Relaxed structures: amorphous Si55Al25Zn20 oxide

A learned potential made each cell by melting and quenching, and DFT then relaxed it at 0 K.

A cell of the glass, with its volume free (Al10O64Si21Zn7), relaxed in r2SCAN+rVV10:
102
Lattice="11.1839 0 0 0 11.1839 0 0 0 11.1839" pbc="T T T"
O 7.263 0.136 0.063
O 2.852 10.795 0.244
Si 2.45 5.29 0.318
O 8.278 3.644 0.512
Zn 5.063 6.013 0.579
O 7.757 6.271 0.607
O 0.461 8.792 0.764
Al 5.919 0.694 0.916
O 1.472 6.309 1.068
O 3.548 4.648 1.307
O 3.079 8.419 1.351
Si 3.555 9.988 1.439
O 5.097 10.417 1.431
Si 1.521 7.869 1.499
Al 7.783 3.351 2.139
O 5.774 6.981 2.054
O 6.38 2.041 2.15
Si 7.313 6.39 2.177
O 7.21 4.891 2.769
O 2.989 10.454 2.93
Al 3.182 4.232 2.975
O 8.253 7.445 2.957
O 1.195 7.825 3.128
O 4.023 2.761 3.202
O 9.003 2.784 3.191
O 1.445 4.061 3.339
Si 5.392 2.062 3.533
Zn 4.684 7.122 3.631
Zn 0.569 9.469 3.724
O 3.426 5.772 3.771
O 9.705 9.642 3.807
O 5.247 0.492 3.886
Zn 1.578 6.211 4.104
Si 4.113 10.541 4.118
Si 8.755 8.336 4.219
O 4.81 9.084 4.309
Si 9.288 2.652 4.734
O 6.123 2.852 4.724
Si 1.084 3.601 4.869
O 0.573 10.93 4.881
O 7.522 8.982 5.044
O 9.201 1.142 5.228
O 1.83 2.259 5.239
O 10.681 3.355 5.247
O 9.693 7.45 5.194
Al 9.988 10.816 5.157
O 5.608 6.913 5.417
O 3.375 10.899 5.493
O 1.335 5.049 5.633
Al 5.953 8.663 5.617
O 8.352 3.627 5.722
Al 1.784 0.62 5.87
Si 6.801 3.292 6.112
O 9.791 9.927 6.644
O 6.165 4.642 6.77
Al 9.953 8.182 6.758
Si 5.625 6.172 6.867
O 6.847 2.004 7.091
O 0.531 7.885 7.058
Zn 0.907 5.955 7.239
O 5.276 9.444 7.151
O 2.992 1.164 7.292
Zn 9.951 3.701 7.286
O 0.548 0.848 7.432
O 2.254 9.852 7.383
Al 3.798 10.685 7.398
O 4.193 6.273 7.592
O 6.53 7.289 7.68
O 10.475 5.311 8.046
O 9.072 7.51 8.055
Si 1.743 1.591 8.229
O 9.275 2.286 8.246
O 1.411 3.181 8.185
Si 1.303 8.854 8.161
Zn 10.163 11.087 8.171
Si 7.772 1.775 8.454
Si 5.834 8.534 8.509
O 2.235 5.564 8.578
O 8.183 0.181 8.792
Si 9.567 6.31 8.999
Si 3.423 6.826 8.989
Si 2.38 4.056 9.146
O 2.201 7.912 9.092
O 0.167 9.562 9.096
O 4.276 10.957 9.1
O 3.898 3.533 9.206
O 4.653 7.922 9.392
O 8.36 5.296 9.489
O 6.826 9.301 9.472
O 6.803 2.401 9.556
O 2.16 1.297 9.763
Al 5.317 3.077 10.082
Si 7.856 10.377 10.115
O 10.411 6.988 10.189
Si 3.512 0.539 10.278
O 3.519 6.141 10.548
Al 10.609 8.697 10.52
O 1.718 4.155 10.643
O 9.192 9.675 10.587
O 6.024 4.609 10.753
Si 7.682 4.892 10.894
O 4.666 1.567 11.02

A cell of the glass, with its volume free (Al10O65Si21Zn8), relaxed in r2SCAN+rVV10:
104
Lattice="11.2769 0 0 0 11.2769 0 0 0 11.2769" pbc="T T T"
O 1.692 2.88 0.023
O 10.305 3.233 0.028
Si 8.82 2.598 0.232
O 4.989 9.507 0.221
O 7.566 3.55 0.587
Si 4.806 7.959 0.766
Si 3.059 5.845 0.872
O 3.252 7.481 0.975
Zn 6.523 10.688 1.131
O 3.567 1.804 1.428
O 1.651 5.336 1.443
Si 9.68 6.93 1.376
O 4.307 5.175 1.597
O 8.127 6.679 1.615
O 8.018 9.763 1.63
O 8.815 1.769 1.674
O 6.183 1.166 1.842
O 10.484 5.669 1.988
Al 7.193 2.715 2.115
O 5.612 7.813 2.138
O 10.094 8.235 2.252
Si 4.779 1.728 2.482
Si 0.568 5.081 2.617
Al 7.048 7.198 2.85
Si 8.963 9.27 2.789
O 5.486 3.196 2.856
O 0.268 3.5 2.956
Zn 9.834 2.583 3.071
Al 4.955 4.906 3.151
O 8.085 3.47 3.548
O 9.872 10.401 3.487
O 4.316 0.873 3.713
O 6.578 5.611 3.66
O 7.891 8.495 3.875
O 1.114 5.702 4.019
O 3.987 5.395 4.432
O 10.629 1.415 4.467
Zn 0.928 2.443 4.457
Si 7.49 4.571 4.617
Si 10.408 11.104 4.81
Al 2.458 5.071 5.018
O 2.501 3.237 5.14
Al 4.381 0.045 5.206
O 3.196 10.155 5.449
O 8.512 5.429 5.493
Zn 7.38 9.603 5.488
O 0.433 10.607 5.561
O 6.536 3.762 5.7
O 9.041 10.9 5.773
O 10.546 8.081 5.932
O 5.978 10.872 5.862
Zn 0.632 6.875 5.978
O 3.897 1.319 6.43
Al 1.807 9.961 6.353
O 8.128 1.895 6.509
O 1.762 5.529 6.542
Si 2.855 2.522 6.589
O 1.306 2.056 6.93
Si 8.879 0.608 7.066
Si 7.145 3.065 7.066
O 1.888 8.432 7.147
O 8.229 8.65 7.084
Al 8.212 5.641 7.239
Si 9.799 8.071 7.339
O 10.393 0.802 7.531
Zn 5.528 0.436 7.563
O 6.846 6.633 7.681
O 3.3 3.521 7.787
O 8.014 4.075 7.929
O 9.65 6.482 7.876
Si 0.58 1.13 8.036
O 5.954 2.361 7.961
O 1.661 11.117 8.122
Si 7.132 8.081 8.281
O 8.009 11.267 8.273
Zn 1.92 5.028 8.395
O 5.889 9.089 8.394
O 3.746 7.067 8.59
Si 2.32 7.885 8.609
O 10.428 8.808 8.618
Al 4.729 3.301 8.883
O 4.281 10.985 8.983
O 5.276 4.894 9.14
O 1.241 6.822 9.096
Si 2.721 10.758 9.41
O 0.387 1.78 9.463
O 0.385 4.406 9.451
Zn 10.777 6.177 9.569
O 2.501 9.179 9.623
Si 4.479 6.13 9.722
O 7.917 8.176 9.674
Al 5.481 9.939 9.843
Si 8.242 0.105 9.918
Al 9.49 8.743 10.12
O 8.565 1.654 10.218
O 4.107 2.383 10.185
Si 0.363 3.11 10.402
O 6.733 11.038 10.422
O 9.374 10.432 10.496
O 3.187 5.478 10.551
O 2.449 0.406 10.695
O 5.323 7.077 10.744
O 10.085 7.297 11.078
Si 2.985 1.896 11.199

A cell of the glass, with its volume free (Al8O62Si21Zn8), relaxed in r2SCAN+rVV10:
99
Lattice="10.7382 0 0 0 10.7382 0 0 0 10.7382" pbc="T T T"
O 0.614 8.771 0.031
Si 8.464 3.1 0.15
Si 1.848 5.493 0.247
O 8.03 6.56 0.24
O 1.014 4.091 0.256
O 7.217 2.147 0.599
O 3.37 5.248 0.707
O 3.193 8.275 0.759
Si 4.809 8.564 0.974
O 1.716 0.963 1.188
O 5.679 4.226 1.212
Si 1.621 8.177 1.176
O 1.239 6.594 1.28
O 9.028 3.93 1.378
O 5.707 7.239 1.407
Si 7.374 7.336 1.447
O 7.867 8.87 1.439
O 4.666 1.779 1.48
Si 6.004 2.648 1.599
O 9.638 0.133 1.746
Zn 2.909 2.241 1.971
Al 0.563 0.023 2.172
O 4.918 9.498 2.29
O 1.246 9.127 2.416
Si 8.462 10 2.464
Zn 4.428 5.028 2.585
O 7.8 6.676 2.878
O 7.232 0.13 2.981
Zn 9.619 3.397 3.008
O 2.87 3.864 3.047
O 6.379 2.626 3.21
O 9.153 9.208 3.69
O 0.84 0.464 3.9
Al 6.086 0.992 3.857
O 0.64 3.051 3.896
Si 4.672 9.328 3.883
O 3.403 8.466 4.226
O 4.504 0.249 4.285
Si 1.847 4.124 4.283
O 8.611 4.573 4.277
O 5.028 5.245 4.322
O 1.111 5.603 4.266
Si 8.231 6.112 4.282
O 9.279 1.884 4.429
Zn 1.827 9.461 4.466
Si 0.106 1.657 4.769
Zn 7.67 2.962 4.842
O 5.951 8.912 4.781
O 9.512 6.844 5.003
Al 9.742 8.842 5.215
O 0.68 8.116 5.292
Si 0.39 6.535 5.355
O 7.041 6.523 5.417
O 6.57 1.381 5.535
Si 5.811 5.318 5.661
O 2.398 3.893 5.757
Zn 3.867 0.422 6.118
Al 6.687 8.231 6.148
O 0.692 1.853 6.226
O 6.647 4.018 6.185
O 10.186 10.271 6.215
O 2.328 10.079 6.372
O 8.298 8.85 6.493
O 0.494 5.911 6.855
Al 1.917 2.773 7.004
O 5.095 5.919 6.985
Si 6.572 0.953 7.071
O 3.527 2.014 7.285
Si 9.054 10.117 7.325
O 5.498 10.502 7.281
O 8.057 0.624 7.562
O 6.012 8.146 7.833
Si 2.134 9.345 7.778
Zn 7.07 3.921 8.042
O 1 8.108 8.017
O 6.031 2.109 8.116
O 7.475 6.032 8.175
Si 5.922 6.563 8.258
Si 0.468 6.311 8.444
O 3.487 8.797 8.367
O 1.319 3.005 8.624
Si 4.435 2.055 8.667
Al 4.97 9.561 8.766
O 9.496 9.694 8.814
O 1.283 10.243 8.895
O 10.23 4.909 8.993
O 9.99 7.221 9.157
Si 0.064 8.854 9.259
O 4.105 0.626 9.381
O 1.752 6.05 9.429
O 4.329 3.394 9.509
Al 8.634 5.866 9.55
O 5.238 6.117 9.6
Si 0.228 3.531 9.656
O 7.848 4.137 9.753
O 9.782 2.493 10.065
Zn 2.357 0.434 10.239
O 5.422 9.192 10.383
Al 4.764 4.747 10.512

A cell of the glass, with its volume free (Al10O62Si20Zn7), relaxed in r2SCAN+rVV10:
99
Lattice="11.1641 0 0 0 11.1641 0 0 0 11.1641" pbc="T T T"
O 1.488 3.465 0.164
O 8.435 3.563 0.173
O 7.155 6.558 0.284
Si 3.118 10.156 0.253
Al 0.202 11.078 0.327
Si 7.625 8.095 0.626
O 2.367 6.887 0.656
O 1.583 10.044 0.656
Al 8.343 0.275 1.074
O 10.931 7.072 1.291
O 9.898 10.589 1.309
O 4.158 10.521 1.427
O 0.502 1.192 1.546
Al 1.569 2.579 1.619
Zn 10.147 8.663 1.652
O 6.886 10.796 1.671
Si 8.563 3.416 1.769
Si 1.262 6.771 1.792
O 3.187 2.246 2.063
O 8.118 8.381 2.112
O 8.434 1.772 2.171
O 10.014 3.91 2.276
Si 5.452 10.8 2.337
O 1.197 5.202 2.366
O 7.407 4.177 2.581
O 5.356 1.109 3.026
Zn 10.758 0.28 3.087
O 1.59 7.654 3.113
Si 4.24 2.242 3.232
Si 0.089 4.405 3.183
O 0.969 3.006 3.473
O 4.991 3.627 3.505
O 5.364 9.792 3.633
O 10.585 9.535 3.684
Zn 8.711 8.972 3.935
Al 8.101 1.376 3.973
Si 6.531 3.943 3.97
Al 0.782 8.55 4.301
O 7.664 10.879 4.348
O 9.066 7.07 4.388
O 9.774 1.342 4.504
O 3.393 1.818 4.633
O 10.794 5.065 4.57
O 7.164 2.62 4.669
O 6.477 5.185 4.942
Si 6.392 9.991 4.865
Al 1.772 2.46 4.957
Zn 7.194 6.801 5.009
O 1.807 9.685 5.096
Si 10.147 6.354 5.308
O 7.083 8.627 5.327
O 0.914 0.985 5.672
O 0.188 7.443 5.681
Al 10.354 1.555 6.149
O 5.645 10.77 6.118
O 2.063 3.607 6.201
Zn 4.02 1.152 6.288
Si 1.475 10.682 6.272
O 10.749 3.117 6.736
O 9.356 5.871 6.665
O 2.784 11.038 7.127
Si 0.939 3.757 7.349
O 0.453 9.96 7.346
O 9.827 0.608 7.465
Zn 0.964 7.529 7.5
O 0.488 5.336 7.665
Si 5.762 10.893 7.757
O 4.87 1.099 8
Si 10.092 5.613 8.089
O 7.22 0.018 8.33
Si 10.434 10.609 8.368
O 9.333 9.41 8.485
O 5.075 9.613 8.472
Zn 2.912 9.8 8.635
O 1.411 3.155 8.75
O 10.285 7.079 8.805
O 2.253 7.985 8.752
O 7.652 7.254 8.942
O 7.829 2.497 8.959
O 9.408 4.595 9.097
Si 9.043 8.059 9.283
Si 7.368 1.07 9.591
O 6.823 4.783 9.567
O 2.612 5.337 9.649
Al 4.377 1.433 9.739
O 5.135 6.931 9.689
Si 8.13 3.843 9.766
O 11.125 10.975 9.767
Si 6.632 6.332 9.911
O 3.706 2.954 9.97
Si 2.331 3.792 9.989
Al 5.265 8.681 9.95
O 3.296 0.054 10.153
Al 2.865 6.976 10.167
O 5.965 1.17 10.379
O 8.517 0.596 10.58
O 3.676 8.78 10.689
O 9.011 8.335 10.872
O 6.524 9.011 11.042

A cell of the glass, with its volume free (Al10O65Si21Zn8), relaxed in r2SCAN+rVV10:
104
Lattice="11.4383 0 0 0 11.4383 0 0 0 11.4383" pbc="T T T"
O 6.98 8.896 0.143
O 2.105 8.86 0.193
Al 10.559 4.182 0.426
Si 2.752 3.18 0.453
O 8.81 4.348 0.506
Zn 10.54 0.648 0.604
O 4.294 2.705 0.557
O 6.042 6.473 0.703
O 9.179 7.003 0.752
O 0.111 7.288 0.797
O 6.253 0.72 0.902
O 10.979 2.546 0.89
O 8.85 11.138 0.987
Si 7.664 3.408 1.136
Si 1.207 8.289 1.357
Al 6.186 8.155 1.576
Si 7.692 0.601 1.732
O 8.348 2.085 1.754
Zn 1.681 5.248 1.794
O 2.069 3.242 1.933
O 11.206 4.987 1.86
Al 10.342 6.538 1.975
O 4.447 8.178 1.989
O 6.735 4.13 2.214
Al 5.813 5.567 2.201
O 0.386 9.381 2.219
O 0.303 0.563 2.402
Al 0.524 2.376 2.376
O 2.045 7.208 2.369
O 4.119 5.648 2.723
O 6.423 9.469 2.786
Si 3.625 7.19 2.894
O 6.759 6.871 3.075
O 2.462 10.544 3.104
Si 0.836 10.641 3.145
O 7.338 0.289 3.293
O 9.785 6.704 3.543
O 4.736 0.166 3.652
Si 6.114 10.746 3.729
O 0.425 2.953 4.013
Al 8.23 6.556 4.158
Si 3.235 11.423 4.236
O 2.438 1.374 4.275
O 3.697 7.59 4.5
Zn 6.165 8.221 4.468
O 0.416 10.43 4.691
Si 1.666 2.623 4.953
O 2.86 3.738 5.045
O 7.637 5.226 5.109
O 7.972 8.013 5.161
O 6.002 10.033 5.21
O 3.104 10.774 5.71
O 5.641 6.746 5.923
Si 4.032 7.052 6.013
O 10.132 9.125 5.958
O 5.362 4.171 6.127
Si 0.197 9.632 6.115
Si 6.521 5.317 6.225
Si 3.754 4.172 6.315
Si 8.723 8.618 6.442
O 1.198 2.316 6.492
O 3.291 5.729 6.532
O 1.161 8.396 6.502
Zn 4.656 9.951 6.549
O 3.752 8.193 7.116
O 7.941 9.861 7.146
O 0.289 10.678 7.38
O 8.873 7.428 7.514
Zn 2.257 11.038 7.499
O 3.38 3.222 7.58
O 7.122 5.434 7.723
Si 1.86 2.692 7.928
Al 2.072 7.945 7.937
O 6.931 0.764 7.965
O 4.329 11.213 7.977
Si 7.814 10.866 8.389
Si 7.832 6.685 8.508
O 1.937 1.21 8.693
Si 5.572 0.318 8.794
O 1.135 3.747 8.843
O 1.725 6.625 8.977
O 6.652 7.659 8.992
O 2.119 9.401 8.971
Zn 10.904 10.211 9.141
O 6.445 10.384 9.333
O 9.042 10.942 9.377
Al 1.305 5.187 9.815
O 8.745 6.242 9.765
O 5.176 1.318 9.971
Al 6.036 8.796 10.111
O 10.254 8.687 10.207
Si 1.702 0.735 10.275
O 4.36 8.917 10.335
Si 2.909 9.531 10.404
O 0.231 0.106 10.502
O 11.116 5.33 10.584
Al 10.23 6.991 10.712
O 2.879 11.141 10.674
O 1.932 2.072 11.09
Zn 8.8 9.56 11.191
O 6.759 3.008 11.266
O 2.368 4.663 11.27
Si 5.588 1.905 11.417
Zn 7.696 6.049 11.392

A cell of the glass, with its volume free (Al10O64Si21Zn7), relaxed in r2SCAN+rVV10:
102
Lattice="11.224 0 0 0 11.224 0 0 0 11.224" pbc="T T T"
O 9.963 4.507 0.095
Si 9.77 6.108 0.335
O 10.748 0.034 0.407
O 3.475 4.531 0.734
Al 1.613 4.696 1.036
O 4.48 6.864 1.126
O 5.633 0.67 1.249
Si 3.398 2.938 1.162
Zn 6.675 10.057 1.243
Al 9.253 0.211 1.284
Al 4.242 8.561 1.32
O 1.817 2.974 1.609
O 9.625 6.503 1.849
O 2.677 9.142 1.802
O 4.514 2.814 2.295
O 1.37 5.777 2.316
O 8.319 10.402 2.329
O 9.696 1.59 2.389
Si 5.706 1.752 2.532
O 7.175 2.436 2.479
O 5.426 9.105 2.547
Zn 0.657 1.718 2.639
O 0.19 8.534 2.684
Si 1.423 9.553 2.707
O 0.84 11.048 2.68
Al 10.222 7.426 3.155
Si 8.57 2.326 3.338
O 5.349 1.03 3.889
O 9.135 3.7 3.877
Si 1.3 5.823 3.933
Si 5.674 8.819 4.125
Zn 8.906 10.123 4.136
O 10.901 6.135 4.239
O 9.007 8.136 4.23
O 6.48 7.431 4.347
O 1.907 9.586 4.357
O 1.32 1.737 4.506
O 8.105 1.314 4.594
O 1.631 4.438 4.592
O 2.211 7.009 4.579
O 6.64 10.01 4.7
Zn 0.661 11.201 4.771
Al 9.687 4.958 4.94
O 4.276 8.683 4.934
Al 6.52 0.482 4.982
Si 7.873 7.406 5.184
Si 2.703 8.423 5.183
Al 1.986 3.02 5.462
O 8.378 5.938 5.493
O 10.205 10.604 5.458
O 3.598 3.275 6.107
O 10.496 4.175 6.217
O 7.6 8.367 6.488
O 6.54 1.004 6.64
Zn 8.25 1.735 6.575
O 2.338 8.589 6.752
O 1.13 2.567 7.111
O 9.902 1.801 7.312
Zn 10.413 11.01 7.258
Si 10.817 3.162 7.364
O 1.282 10.918 7.452
Si 3.884 3.282 7.677
Si 6.882 8.872 7.837
O 5.366 9.34 8.006
Si 1.827 9.442 8.038
Zn 5.423 1.137 8.096
O 3.485 1.708 8.136
Al 1.805 1.249 8.178
O 5.435 3.352 8.193
O 7.761 10.17 8.413
O 2.93 4.312 8.468
O 1.103 6.241 8.533
O 9.707 7.06 8.526
O 0.524 8.728 8.726
O 10.656 3.842 8.811
O 7.08 7.608 8.852
Si 11.212 7.242 9.148
O 2.935 9.755 9.138
O 9.989 11.06 9.188
O 8.104 3.912 9.371
Si 2.137 5.35 9.41
Si 8.493 7.416 9.571
Al 4.613 9.754 9.558
O 0.954 1.3 9.659
Al 6.389 3.864 9.655
O 5.196 0.225 9.769
Si 8.627 10.321 9.785
Si 9.553 3.626 9.995
O 3.26 6.329 10.089
Si 10.79 0.869 10.278
O 8.933 8.826 10.282
O 9.747 2.094 10.499
O 5.615 5.166 10.482
O 1.318 4.64 10.587
O 6.216 2.453 10.652
O 8.365 6.393 10.782
O 10.968 6.942 10.75
Si 5.216 1.291 10.988
O 8.061 11.115 11.078
O 3.689 1.868 11.221
Si 4.353 5.795 11.196
O 5.104 9.288 11.175
